Relaxed crystal structures

CaF2 (P63/mmc), relaxed in r2SCAN+rVV10:
{"group": "P6_3/mmc", "cell": {"a": 3.858, "c": 5.474}, "sites": [["Ca", "2c", "1/3", "2/3", 0.25], ["F", "2a", 0, 0, 0], ["F", "2d", "1/3", "2/3", 0.75]]}

CaPdF4 (I4/mcm), relaxed in r2SCAN+rVV10:
{"group": "I4/mcm", "cell": {"a": 5.496, "c": 10.499}, "sites": [["Ca", "4a", 0, 0, 0.25], ["Pd", "4d", 0, 0.5, 0], ["F", "16l", 0.1773, 0.6773, 0.1361]]}

CaCdF4 (I41/amd), relaxed in r2SCAN+rVV10:
{"group": "I4_1/amd", "origin": 2, "cell": {"a": 5.394, "c": 10.785}, "sites": [["Ca", "4a", 0, 0.75, 0.125], ["Cd", "4b", 0, 0.25, 0.375], ["F", "16f", 0.251, 0, 0]]}

Ca2LaAgF8 (I4/mmm), relaxed in r2SCAN+rVV10:
{"group": "I4/mmm", "cell": {"a": 5.538, "c": 11.274}, "sites": [["Ag", "2a", 0, 0, 0], ["Ca", "4d", 0, 0.5, 0.25], ["La", "2b", 0, 0, 0.5], ["F", "16m", 0.2428, 0.2428, 0.368]]}

Ca2AlF7 (Pnma), relaxed in r2SCAN+rVV10:
{"group": "Pnma", "cell": {"a": 7.633, "b": 6.958, "c": 9.492}, "sites": [["Ca", "4c", 0.1158, 0.25, 0.2417], ["Ca", "4c", 0.3038, 0.25, 0.8925], ["Al", "4c", 0.3128, 0.25, 0.5563], ["F", "4c", 0.0344, 0.25, 0.0093], ["F", "4c", 0.0977, 0.25, 0.6281], ["F", "4c", 0.3742, 0.25, 0.127], ["F", "8d", 0.127, 0.5705, 0.1851], ["F", "8d", 0.2483, 0.5732, 0.9243]]}

CaCdF4 (P4/mmm), relaxed in r2SCAN+rVV10:
{"group": "P4/mmm", "cell": {"a": 3.813, "c": 5.394}, "sites": [["Ca", "1a", 0, 0, 0], ["Cd", "1d", 0.5, 0.5, 0.5], ["F", "4i", 0, 0.5, 0.2507]]}
